Relaxed point defects in VCoPt2 (I4/mmm)

Each is one defect in a periodic cell, named by the atoms that it adds and removes. Nearby atoms may have rearranged, and its site needn't be the most stable one. Unless it was free, the lattice is the bulk crystal's, which may come from another functional.

One Co vacancy (Co15Pt32V16, net moment 2.8 μB), relaxed in r2SCAN:
63
Lattice="-7.5888 7.5888 0 -7.6254 -0.0366 -7.554 15.1777 -15.1777 15.108" pbc="T T T"
Pt -5.726 -0.027 -5.661
Pt -7.616 1.863 -5.661
Co -3.827 -0.018 -3.777
V -5.731 1.858 -3.777
Co -7.607 3.761 -3.777
V -9.506 5.672 -3.777
Pt -1.922 -3.824 -1.886
Pt -3.824 -1.922 -1.886
Pt -5.726 -0.027 -1.893
Pt -7.616 1.863 -1.893
Pt -3.806 1.888 -1.89
Pt -5.701 3.783 -1.89
V -0.018 -3.813 0
Co -1.914 -1.914 -0.002
V -3.813 -0.018 0
V 0 0 0.018
Co -5.712 1.877 0.002
V -3.794 3.794 -0.001
Pt 1.87 -7.617 1.893
Pt -0.028 -5.719 1.893
Pt -1.924 -3.819 1.89
Pt 1.885 -3.801 1.886
Pt -3.819 -1.924 1.89
Pt -0.009 -1.899 1.893
Pt -1.899 -0.009 1.893
Pt -3.801 1.885 1.886
V 1.88 -5.709 3.777
Co -0.019 -3.798 3.777
Co 3.794 -3.794 3.777
V -1.895 -1.895 3.777
V 1.89 -1.89 3.777
Co -3.798 -0.019 3.777
V -1.89 1.89 3.777
Pt 3.769 -9.513 5.664
Pt 1.87 -7.617 5.661
Pt -0.028 -5.719 5.661
Pt 3.788 -5.703 5.668
Pt -1.924 -3.819 5.664
Pt 1.885 -3.801 5.668
Pt -0.009 -1.899 5.661
Pt -1.899 -0.009 5.661
V 0 0 7.536
V 7.571 -11.402 7.554
Co 5.675 -9.503 7.556
V 3.776 -7.607 7.554
Co 1.877 -5.712 7.552
Co 5.693 -5.693 7.557
V 3.794 -3.794 7.555
Co 1.896 -1.896 7.557
Pt 5.667 -11.413 9.44
Pt 9.477 -11.395 9.444
Pt 3.765 -9.511 9.44
Pt 7.58 -9.495 9.447
Pt 5.682 -7.597 9.447
Pt 3.783 -5.701 9.444
Co 11.383 -11.383 11.331
V 9.489 -9.489 11.331
Co 7.589 -7.589 11.331
V 5.689 -5.689 11.331
Pt 7.58 -9.495 13.215
Pt 5.682 -7.597 13.215
Co 13.282 -13.282 15.105
Co 9.485 -9.485 15.105
